Relaxed structures from a DFT study of C on Si's site next to Pt on Si's site in Si (Fd-3m)

They can include metastable forms, forms that only their symmetry keeps from distorting, and reference structures, such as a clean host or a free molecule. Many lattices were held, and may come from another functional. Learned potentials proposed many of the starting structures, and made any amorphous part.

A supercell with the defect (1 C, 1 Pt and 62 Si atoms), relaxed in r2SCAN:
64
Lattice="10.8884 0 0 0 0 10.8885 0 -10.8885 0" pbc="T T T"
Si 0.682 -10.272 0.587
Si 3.284 -2.19 0.596
Si 8.953 -2.048 0.584
Si 6.106 -10.253 0.667
Si 3.418 -7.514 0.702
Si 8.873 -7.477 0.668
Si 6.151 -4.774 0.689
Si 0.868 -4.735 0.654
Si 4.781 -8.878 2.048
Si 10.221 -8.878 1.995
Si 7.512 -6.136 2.049
Si 4.735 -3.438 2.015
Si 10.272 -3.418 1.993
Si 2.013 -0.727 1.996
Si 7.53 -0.705 1.978
Si 2.07 -6.155 2.072
Si 3.393 -10.233 3.389
Si 8.834 -10.204 3.367
Si 0.668 -7.493 3.411
Si 6.13 -7.489 3.405
Si 3.419 -4.786 3.431
Si 8.87 -4.752 3.39
Si 0.669 -2.047 3.408
Si 6.121 -2.04 3.383
Si 10.186 -0.663 4.745
Si 2.021 -8.857 4.775
Si 7.487 -8.843 4.759
Si 4.782 -6.131 4.795
Si 10.217 -6.077 4.793
Si 2.055 -3.4 4.762
Si 7.493 -3.411 4.775
Si 4.728 -0.696 4.783
Si 0.652 -10.213 6.133
Si 6.097 -10.193 6.111
Si 3.392 -7.471 6.149
Si 8.832 -7.45 6.12
Si 8.857 -2.014 6.146
Si 0.68 -4.67 6.186
Si 6.104 -4.747 6.169
Si 3.322 -2.035 6.193
Si 4.726 -8.866 7.501
Si 10.186 -8.823 7.469
Si 2.014 -6.077 7.531
Si 7.528 -6.06 7.509
Si 4.697 -3.401 7.543
Si 7.454 -0.666 7.473
Si 10.393 -3.144 7.622
Si 1.818 -0.787 7.593
C 0.618 -1.854 8.658
Si 3.323 -10.277 8.842
Si 8.86 -10.229 8.818
Si 6.12 -7.467 8.846
Si 0.671 -7.489 8.852
Si 8.955 -4.67 8.853
Si 6.112 -2.046 8.853
Si 3.286 -4.677 8.991
Si 10.392 -0.818 9.949
Pt 1.705 -3.171 9.976
Si 7.493 -8.86 10.216
Si 2.054 -8.846 10.205
Si 4.733 -6.099 10.242
Si 10.275 -6.076 10.225
Si 7.505 -3.401 10.203
Si 4.697 -0.738 10.211

A supercell with the defect (1 C, 1 Pt and 62 Si atoms), relaxed in HSE06:
64
Lattice="10.8884 0 0 0 0 10.8885 0 -10.8885 0" pbc="T T T"
Si 0.68 -10.274 0.585
Si 3.285 -2.199 0.6
Si 8.954 -2.046 0.582
Si 6.105 -10.255 0.666
Si 3.421 -7.519 0.703
Si 8.876 -7.474 0.667
Si 6.154 -4.775 0.691
Si 0.88 -4.732 0.65
Si 4.783 -8.882 2.049
Si 10.222 -8.878 1.994
Si 4.739 -3.442 2.018
Si 10.277 -3.416 1.988
Si 2.01 -0.73 1.992
Si 7.531 -0.705 1.977
Si 2.079 -6.156 2.072
Si 7.514 -6.136 2.05
Si 3.391 -10.237 3.388
Si 8.834 -10.204 3.367
Si 0.668 -7.492 3.41
Si 6.13 -7.491 3.406
Si 3.422 -4.788 3.435
Si 8.873 -4.751 3.389
Si 0.668 -2.048 3.409
Si 6.12 -2.04 3.384
Si 10.185 -0.662 4.743
Si 2.022 -8.857 4.774
Si 7.487 -8.843 4.759
Si 4.784 -6.134 4.798
Si 10.218 -6.075 4.794
Si 2.055 -3.401 4.762
Si 7.493 -3.409 4.774
Si 4.727 -0.697 4.784
Si 0.65 -10.214 6.133
Si 6.094 -10.193 6.111
Si 8.831 -7.449 6.119
Si 8.856 -2.013 6.146
Si 3.391 -7.47 6.153
Si 0.678 -4.667 6.19
Si 6.103 -4.747 6.171
Si 3.319 -2.035 6.195
Si 4.725 -8.866 7.502
Si 10.184 -8.822 7.467
Si 2.011 -6.073 7.534
Si 7.529 -6.059 7.51
Si 4.695 -3.399 7.545
Si 7.453 -0.664 7.47
Si 10.389 -3.138 7.622
Si 1.811 -0.79 7.595
C 0.607 -1.853 8.657
Si 3.319 -10.28 8.841
Si 8.858 -10.229 8.817
Si 6.118 -7.467 8.846
Si 0.67 -7.49 8.852
Si 8.955 -4.668 8.851
Si 6.113 -2.046 8.852
Si 3.286 -4.681 9.001
Si 10.389 -0.816 9.943
Pt 1.698 -3.162 9.968
Si 7.494 -8.858 10.214
Si 2.054 -8.847 10.205
Si 4.737 -6.101 10.247
Si 10.28 -6.072 10.221
Si 7.505 -3.4 10.204
Si 4.695 -0.741 10.208

A supercell with the defect (1 C, 1 Pt and 62 Si atoms), relaxed in PBEsol:
64
Lattice="10.8884 0 0 0 0 10.8885 0 -10.8885 0" pbc="T T T"
Si 0.685 -10.272 0.582
Si 0.876 -4.724 0.645
Si 3.265 -2.199 0.578
Si 8.962 -2.05 0.581
Si 6.103 -10.259 0.666
Si 3.419 -7.513 0.703
Si 8.874 -7.478 0.666
Si 6.153 -4.775 0.689
Si 4.782 -8.882 2.049
Si 10.223 -8.881 1.992
Si 4.727 -3.438 2.007
Si 10.275 -3.426 1.991
Si 2.012 -0.731 1.993
Si 7.535 -0.71 1.971
Si 2.065 -6.154 2.072
Si 7.515 -6.139 2.052
Si 3.39 -10.234 3.388
Si 8.834 -10.206 3.364
Si 0.663 -7.49 3.409
Si 6.13 -7.491 3.405
Si 3.422 -4.789 3.43
Si 8.87 -4.75 3.392
Si 0.667 -2.051 3.408
Si 6.12 -2.04 3.378
Si 10.184 -0.666 4.747
Si 2.017 -8.854 4.773
Si 7.49 -8.844 4.759
Si 4.785 -6.134 4.799
Si 10.218 -6.073 4.797
Si 2.06 -3.4 4.76
Si 7.489 -3.416 4.777
Si 4.729 -0.697 4.782
Si 0.651 -10.209 6.131
Si 6.098 -10.191 6.109
Si 8.83 -7.447 6.12
Si 3.39 -7.471 6.15
Si 0.682 -4.665 6.188
Si 6.101 -4.747 6.175
Si 3.325 -2.034 6.194
Si 8.855 -2.018 6.151
Si 4.728 -8.865 7.503
Si 10.182 -8.824 7.472
Si 2.014 -6.073 7.535
Si 7.533 -6.053 7.514
Si 4.69 -3.409 7.549
Si 7.451 -0.669 7.477
Si 10.408 -3.141 7.633
Si 1.824 -0.783 7.588
C 0.637 -1.851 8.655
Si 3.327 -10.28 8.841
Si 8.859 -10.233 8.824
Si 6.12 -7.461 8.845
Si 0.669 -7.489 8.855
Si 8.966 -4.667 8.854
Si 6.109 -2.051 8.857
Si 3.268 -4.658 9.001
Si 10.409 -0.829 9.947
Pt 1.675 -3.156 9.961
Si 7.49 -8.861 10.222
Si 2.059 -8.845 10.202
Si 4.726 -6.09 10.241
Si 10.279 -6.073 10.234
Si 7.508 -3.402 10.203
Si 4.691 -0.746 10.218

A supercell with the defect (1 C, 1 Pt and 62 Si atoms), relaxed in RPBE:
64
Lattice="10.8884 0 0 0 0 10.8885 0 -10.8885 0" pbc="T T T"
Si 0.682 -10.272 0.585
Si 3.282 -2.191 0.596
Si 8.958 -2.047 0.583
Si 6.105 -10.256 0.666
Si 3.419 -7.516 0.703
Si 8.874 -7.477 0.666
Si 6.154 -4.774 0.689
Si 0.871 -4.736 0.656
Si 4.781 -8.882 2.049
Si 10.222 -8.879 1.993
Si 4.735 -3.439 2.014
Si 10.274 -3.423 1.992
Si 2.013 -0.728 1.996
Si 7.533 -0.708 1.975
Si 2.071 -6.158 2.076
Si 7.514 -6.138 2.051
Si 3.39 -10.234 3.39
Si 8.834 -10.205 3.366
Si 0.665 -7.492 3.411
Si 6.13 -7.491 3.405
Si 3.422 -4.788 3.432
Si 8.87 -4.75 3.391
Si 0.668 -2.049 3.408
Si 6.121 -2.039 3.381
Si 10.185 -0.664 4.746
Si 2.02 -8.855 4.773
Si 7.488 -8.843 4.759
Si 4.784 -6.134 4.798
Si 10.218 -6.075 4.795
Si 2.057 -3.4 4.761
Si 7.49 -3.413 4.775
Si 4.728 -0.698 4.783
Si 0.653 -10.208 6.129
Si 6.097 -10.192 6.11
Si 8.831 -7.448 6.12
Si 8.853 -2.017 6.146
Si 3.391 -7.472 6.15
Si 0.68 -4.668 6.187
Si 6.105 -4.748 6.172
Si 3.325 -2.034 6.193
Si 4.727 -8.866 7.503
Si 10.184 -8.824 7.471
Si 2.013 -6.077 7.532
Si 7.531 -6.057 7.514
Si 4.695 -3.407 7.545
Si 7.451 -0.668 7.475
Si 10.393 -3.143 7.622
Si 1.823 -0.78 7.586
C 0.615 -1.843 8.647
Si 3.326 -10.277 8.841
Si 8.855 -10.229 8.822
Si 6.12 -7.465 8.845
Si 0.669 -7.489 8.854
Si 8.96 -4.668 8.852
Si 6.111 -2.049 8.855
Si 3.284 -4.678 8.992
Si 10.393 -0.817 9.949
Pt 1.689 -3.162 9.966
Si 7.49 -8.859 10.219
Si 2.056 -8.846 10.203
Si 4.733 -6.098 10.243
Si 10.277 -6.074 10.23
Si 7.507 -3.401 10.203
Si 4.695 -0.741 10.214
